Relaxed structures: amorphous Ti87Ta8Ge5 oxide

A learned potential made each cell by melting and quenching, and DFT then relaxed it at 0 K.

A cell of the glass, with its volume free (GeO68Ta4Ti28), relaxed in r2SCAN+rVV10:
101
Lattice="10.4747 0 0 0 10.4747 0 0 0 10.4747" pbc="T T T"
O 7.688 9.784 0.032
O 9.061 1.819 0.167
Ti 5.504 9.153 0.254
Ti 0.264 3.335 0.579
Ti 4.962 3.131 0.691
O 8.805 6.6 0.742
Ti 7.713 0.991 1.006
O 5.642 4.933 1.037
O 1.724 7.701 1.083
O 1.944 0.109 1.308
O 1.975 3.813 1.311
O 5.86 0.117 1.369
O 9.366 4.167 1.44
Ti 1.897 5.856 1.418
Ti 2.774 8.972 1.725
O 4.571 8.178 1.934
O 4.075 2.273 2.139
O 0.37 2.157 2.179
Ti 9.032 5.718 2.299
O 8.647 0.251 2.439
O 6.806 2.324 2.383
O 3.389 5.832 2.504
Ti 5.578 6.226 2.612
Ti 2.251 2.499 2.71
O 0.635 5.981 2.774
O 6.746 7.896 2.836
O 7.275 5.418 2.884
Ti 5.495 1.025 3.026
O 9.267 7.424 3.158
O 4.019 10.228 3.215
Ti 10.271 0.788 3.374
O 5.191 4.573 3.575
O 2.153 8.606 3.597
Ti 8.206 8.976 3.581
Ti 5.236 8.705 3.717
O 1.698 0.904 3.781
Ti 6.809 3.701 3.812
Ti 0.502 7.602 3.943
O 10.209 9.437 3.9
O 6.505 10.135 3.904
O 2.518 3.682 3.957
O 8.634 3.973 4.154
O 4.874 6.919 4.245
Ti 3.501 5.224 4.373
O 5.388 2.104 4.474
O 9.606 1.574 4.828
Ta 2.763 10.12 4.875
O 2.175 6.192 5.163
O 8.045 8.396 5.212
Ge 9.436 3.199 5.502
O 4.451 9.296 5.496
O 0.393 4.178 5.561
O 10.364 7.061 5.595
O 6.592 3.764 5.686
O 3.05 1.369 5.802
O 4.059 4.26 6.073
O 1.602 9.403 6.103
Ti 5.124 2.608 6.211
O 7.657 6.022 6.485
Ti 1.095 5.502 6.574
Ta 8.816 7.47 6.78
O 5.475 0.807 6.938
O 8.752 3.198 7.132
O 9.57 9.276 7.099
O 0.33 1.44 7.244
Ti 5.439 9.415 7.244
Ti 2.131 1.979 7.257
O 1.84 3.822 7.546
Ti 6.987 4.624 7.462
O 7.09 8.745 7.481
O 10.116 5.976 7.711
O 2.552 6.076 7.849
Ti 0.746 9.734 7.765
O 3.878 2.49 7.862
O 6.168 2.986 7.863
O 4.216 8.23 7.922
Ti 3.614 4.517 7.96
O 5.358 5.528 7.988
O 2.369 0.318 8.292
O 7.937 0.925 8.332
Ta 9.522 1.94 8.651
O 1.271 8.331 8.731
Ti 5.398 1.539 8.795
O 8.799 7.586 8.839
Ti 8.401 9.602 8.832
Ti 2.953 7.633 9.011
O 5.527 10.146 9.082
O 7.555 5.106 9.205
O 10.075 10.428 9.208
O 9.772 3.761 9.332
Ta 9.38 5.78 9.585
O 4.251 4.077 9.725
O 1.1 2.021 9.807
Ti 5.467 5.846 9.88
Ti 2.418 0.713 10.12
O 3.978 1.6 10.178
O 3.682 6.449 10.211
O 6.35 2.236 10.338
O 6.123 7.483 10.311
O 0.667 5.435 10.414
O 3.562 9.238 10.361

A cell of the glass, with its volume free (GeO68Ta4Ti28), relaxed in r2SCAN+rVV10:
101
Lattice="10.7242 0 0 0 10.7242 0 0 0 10.7242" pbc="T T T"
O 10.501 10.416 0.081
Ti 9.194 0.956 0.221
O 4.85 1.742 0.223
O 7.651 2.769 0.191
O 7.127 5.613 0.159
Ti 0.431 3.934 0.272
O 10.261 2.307 0.59
O 0.995 5.794 0.552
Ti 2.701 1.115 0.977
Ti 4.474 3.617 1.054
Ti 2.53 6.557 1.109
Ti 5.862 0.04 1.219
O 4.12 7.838 1.175
Ti 7.672 4.213 1.259
O 9.659 8.359 1.436
O 3.982 10.299 1.415
O 3.39 5.024 1.525
Ti 0.336 9.564 1.546
O 9.54 4.65 1.561
O 1.78 8.4 1.604
O 6.707 9.315 1.816
O 8.659 0.269 1.938
O 5.918 4.006 1.936
O 1.397 0.58 2.03
O 3.428 2.408 2.196
O 0.986 3.649 2.217
O 6.263 1.169 2.587
O 7.649 7.038 2.588
Ti 3.45 8.735 2.719
Ta 8.406 8.902 2.696
O 8.112 3.212 2.948
Ta 10.034 3.874 3.278
O 10.415 9.844 3.313
Ta 7.912 1.327 3.503
Ti 2.37 3.273 3.507
O 3.37 7.111 3.584
O 10.005 1.928 3.747
O 4.841 9.108 3.906
O 2.37 9.884 3.987
Ti 0.657 0.46 4.143
O 5.872 5.777 4.065
Ti 7.791 6.468 4.236
O 9.159 5.222 4.265
O 7.899 10.206 4.269
O 8.889 8.01 4.424
O 3.824 3.758 4.488
O 0.958 4.431 4.502
O 2.027 1.875 4.565
Ti 4.823 7.33 4.804
O 4.548 0.94 5.178
O 7.196 1.786 5.194
Ti 3.722 10.073 5.217
Ta 5.294 4.544 5.44
O 6.644 7.69 5.36
O 10.675 0.437 5.743
Ti 7.932 9.006 5.886
O 7.098 4.343 6.058
Ti 3.463 1.977 6.234
O 4.434 5.974 6.175
O 4.157 8.5 6.223
Ti 1.19 4.899 6.316
O 2.606 0.165 6.512
O 5.034 3.003 6.67
Ti 7.067 2.535 6.817
O 2.233 3.468 6.858
O 9.048 7.949 6.856
O 10.295 4.833 6.974
O 8.398 10.502 7.001
O 8.906 2.529 7.238
O 1.795 6.366 7.25
O 6.416 9.273 7.367
Ti 10.027 0.644 7.496
Ti 4.924 8.405 8
O 0.391 9.946 8.028
Ti 8.977 4.24 8.127
O 6.391 1.299 8.187
O 3.417 1.643 8.216
Ti 2.044 10.569 8.303
O 0.787 1.634 8.354
O 8.063 5.983 8.418
Ge 8.962 7.521 8.54
O 3.126 9.032 8.468
O 7.053 3.727 8.563
O 5.369 6.782 8.633
Ti 2.095 2.784 8.732
Ti 7.393 10.321 8.729
Ti 1.394 6.374 9.027
O 8.948 0.734 9.095
O 1.485 4.529 9.209
O 10.535 7.193 9.187
Ti 6.352 5.385 9.323
O 8.129 8.778 9.411
O 9.786 4.134 9.648
O 5.201 9.344 9.745
Ti 6.21 2.282 9.767
O 5.094 4.02 9.983
O 2.755 7.173 10.041
O 2.45 10.613 10.212
O 7.004 0.444 10.479
Ti 3.582 9.028 10.451
O 2.097 2.65 10.651
